Relaxed structures: Pnma BaBr2(001) on R-3m GeSb2Te4(0001)

3 cells of BaBr2(001) on 8 of GeSb2Te4(0001), with [100] along [1-210]; the film is strained by +3.4% and −0.4% in the plane and −0.9% along its normal. The learned potential PET-MAD placed the film on the substrate, for up to three pairs of terminations. DFT then relaxed up to 6 Å on each side of the interface, with the rest of the substrate held and the rest of the film rigid, and the same atoms of each slab alone.

The interface (24 Ba, 48 Br, 16 Ge, 32 Sb and 64 Te atoms), relaxed in r2SCAN+rVV10:
184
Lattice="8.5197 0 0 0 14.7565 0 0 0 60.48" pbc="T T F"
Te 0.002 2.46 7.57
Te 4.262 2.46 7.57
Te 2.132 6.149 7.57
Te 6.392 6.149 7.57
Te 0.002 9.838 7.57
Te 4.262 9.838 7.57
Te 2.132 13.527 7.57
Te 6.392 13.527 7.57
Sb 2.136 1.232 9.269
Sb 6.395 1.232 9.269
Sb 0.006 4.921 9.269
Sb 4.265 4.921 9.269
Sb 2.136 8.61 9.269
Sb 6.395 8.61 9.269
Sb 0.006 12.299 9.269
Sb 4.265 12.299 9.269
Te 0.001 0.002 11.279
Te 4.261 0.002 11.279
Te 2.131 3.692 11.279
Te 6.391 3.692 11.279
Te 0.001 7.381 11.279
Te 4.261 7.381 11.279
Te 2.131 11.07 11.279
Te 6.391 11.07 11.279
Ge 0 2.459 12.936
Ge 4.26 2.459 12.936
Ge 2.13 6.149 12.936
Ge 6.39 6.149 12.936
Ge 0 9.838 12.936
Ge 4.26 9.838 12.936
Ge 2.13 13.527 12.936
Ge 6.39 13.527 12.936
Te 2.13 1.23 14.625
Te 6.39 1.23 14.625
Te 0 4.919 14.625
Te 4.26 4.919 14.625
Te 2.13 8.608 14.625
Te 6.39 8.608 14.625
Te 0 12.297 14.625
Te 4.26 12.297 14.625
Sb 0 0 16.633
Sb 4.26 0 16.633
Sb 2.13 3.689 16.633
Sb 6.39 3.689 16.633
Sb 0 7.378 16.633
Sb 4.26 7.378 16.633
Sb 2.13 11.067 16.633
Sb 6.39 11.067 16.633
Te 0 2.459 18.333
Te 4.26 2.459 18.333
Te 2.13 6.149 18.333
Te 6.39 6.149 18.333
Te 0 9.838 18.333
Te 4.26 9.838 18.333
Te 2.13 13.527 18.333
Te 6.39 13.527 18.333
Te 2.13 1.23 21.289
Te 6.39 1.23 21.289
Te 0 4.919 21.289
Te 4.26 4.919 21.289
Te 2.13 8.608 21.289
Te 6.39 8.608 21.289
Te 0 12.297 21.289
Te 4.26 12.297 21.289
Sb 0 0 22.989
Sb 4.26 0 22.989
Sb 2.13 3.689 22.989
Sb 6.39 3.689 22.989
Sb 0 7.378 22.989
Sb 4.26 7.378 22.989
Sb 2.13 11.067 22.989
Sb 6.39 11.067 22.989
Te 0 2.459 24.997
Te 4.26 2.459 24.997
Te 2.13 6.149 24.997
Te 6.39 6.149 24.997
Te 0 9.838 24.997
Te 4.26 9.838 24.997
Te 2.13 13.527 24.997
Te 6.39 13.527 24.997
Ge 2.13 1.23 26.686
Ge 6.39 1.23 26.686
Ge 0 4.919 26.686
Ge 4.26 4.919 26.686
Ge 2.13 8.608 26.686
Ge 6.39 8.608 26.686
Ge 0 12.297 26.686
Ge 4.26 12.297 26.686
Te 4.275 7.334 28.338
Te 0.003 7.393 28.342
Te 2.135 11.059 28.348
Te 4.279 0.002 28.387
Te 2.115 3.685 28.377
Te 6.389 3.674 28.378
Te 6.364 11.066 28.357
Te 8.518 14.738 28.382
Sb 2.12 6.111 30.328
Sb 4.287 9.857 30.333
Sb 6.389 13.582 30.35
Sb 4.302 2.475 30.372
Sb 8.495 2.463 30.397
Sb 6.37 6.234 30.356
Sb 8.499 9.811 30.401
Sb 2.111 13.455 30.377
Te 2.127 1.19 32.05
Te 4.271 4.992 32.034
Te 4.268 12.197 32.03
Te 6.358 1.229 32.106
Te 0.028 4.899 32.087
Te 2.07 8.607 32.068
Te 6.399 8.62 32.094
Te 0.027 12.284 32.112
Br 4.212 8.416 35.025
Br 4.118 3.386 35.124
Br 4.13 13.505 35.177
Ba 2.157 10.89 35.45
Ba 2.134 5.978 35.464
Br 7.274 10.871 35.525
Br 7.265 6.003 35.553
Ba 2.011 1.061 35.748
Br 7.274 1.051 35.705
Br 1.09 8.445 37.184
Br 1.027 13.236 37.249
Br 1.013 3.627 37.254
Ba 6.304 3.554 37.604
Ba 6.364 8.437 37.582
Ba 6.329 13.31 37.618
Br 3.957 5.991 38.2
Br 3.971 10.873 38.192
Br 3.908 1.066 38.35
Br 8.262 1.059 39.759
Br 8.262 5.978 39.759
Br 8.262 10.897 39.759
Ba 2.11 3.514 40.253
Ba 2.11 8.433 40.253
Ba 2.11 13.352 40.253
Br 5.438 3.517 40.739
Br 5.438 8.436 40.739
Br 5.438 13.354 40.739
Br 3.068 1.041 42.106
Br 3.068 5.96 42.106
Br 3.068 10.879 42.106
Ba 6.399 1.043 42.587
Ba 6.399 5.962 42.587
Ba 6.399 10.881 42.587
Br 0.243 3.5 43.084
Br 0.243 8.419 43.084
Br 0.243 13.338 43.084
Br 4.508 3.496 44.674
Br 4.508 8.415 44.674
Br 4.508 13.334 44.674
Ba 2.142 1.038 45.172
Ba 2.142 5.957 45.172
Ba 2.142 10.876 45.172
Br 7.332 1.033 45.652
Br 7.332 5.952 45.652
Br 7.332 10.871 45.652
Br 1.18 3.511 47.02
Br 1.18 8.43 47.02
Br 1.18 13.348 47.02
Ba 6.371 3.507 47.503
Ba 6.371 8.426 47.503
Ba 6.371 13.345 47.503
Br 4.006 1.051 47.999
Br 4.006 5.97 47.999
Br 4.006 10.888 47.999
Br 8.243 1.049 49.558
Br 8.243 5.968 49.558
Br 8.243 10.887 49.558
Ba 2.061 3.51 50.232
Ba 2.061 8.429 50.232
Ba 2.061 13.348 50.232
Br 5.322 3.51 50.511
Br 5.322 8.428 50.511
Br 5.322 13.347 50.511
Ba 6.392 1.049 52.183
Br 3.068 1.052 52.173
Br 3.068 5.971 52.173
Ba 6.392 5.967 52.183
Br 3.068 10.889 52.173
Ba 6.392 10.886 52.183
Br 8.327 3.509 52.905
Br 8.327 8.428 52.905
Br 8.327 13.347 52.905

The strained slab of Pnma BaBr2(001) alone (24 Ba and 48 Br atoms), relaxed in r2SCAN+rVV10:
72
Lattice="8.5197 0 0 0 14.7565 0 0 0 32" pbc="T T F"
Br 4.065 3.508 6.973
Br 4.065 8.427 6.973
Br 4.065 13.346 6.973
Ba 2.132 1.049 7.695
Br 7.326 1.052 7.711
Ba 2.132 5.968 7.695
Br 7.326 5.97 7.711
Ba 2.132 10.887 7.695
Br 7.326 10.889 7.711
Br 1.063 3.509 9.368
Br 1.063 8.428 9.368
Br 1.063 13.347 9.368
Ba 6.324 3.51 9.652
Ba 6.324 8.429 9.652
Ba 6.324 13.348 9.652
Br 3.982 1.051 10.322
Br 3.982 5.97 10.322
Br 3.982 10.889 10.322
Br 8.261 1.056 11.882
Br 8.261 5.975 11.882
Br 8.261 10.894 11.882
Ba 2.11 3.511 12.376
Ba 2.11 8.43 12.376
Ba 2.11 13.349 12.376
Br 5.437 3.514 12.861
Br 5.437 8.433 12.861
Br 5.437 13.352 12.861
Br 3.067 1.038 14.229
Br 3.067 5.957 14.229
Br 3.067 10.876 14.229
Ba 6.399 1.04 14.71
Ba 6.399 5.959 14.71
Ba 6.399 10.878 14.71
Br 0.243 3.498 15.206
Br 0.243 8.416 15.206
Br 0.243 13.335 15.206
Br 4.507 3.493 16.797
Br 4.507 8.412 16.797
Br 4.507 13.331 16.797
Ba 2.141 1.035 17.294
Ba 2.141 5.954 17.294
Ba 2.141 10.873 17.294
Br 7.332 1.031 17.775
Br 7.332 5.949 17.775
Br 7.332 10.868 17.775
Br 1.179 3.508 19.142
Br 1.179 8.427 19.142
Br 1.179 13.346 19.142
Ba 6.37 3.505 19.626
Ba 6.37 8.423 19.626
Ba 6.37 13.342 19.626
Br 4.006 1.048 20.121
Br 4.006 5.967 20.121
Br 4.006 10.886 20.121
Br 8.243 1.047 21.68
Br 8.243 5.966 21.68
Br 8.243 10.884 21.68
Ba 2.061 3.507 22.355
Ba 2.061 8.426 22.355
Ba 2.061 13.345 22.355
Br 5.321 3.507 22.633
Br 5.321 8.426 22.633
Br 5.321 13.345 22.633
Br 3.067 1.049 24.296
Ba 6.391 1.046 24.306
Br 3.067 5.968 24.296
Ba 6.391 5.965 24.306
Br 3.067 10.887 24.296
Ba 6.391 10.883 24.306
Br 8.326 3.506 25.027
Br 8.326 8.425 25.027
Br 8.326 13.344 25.027
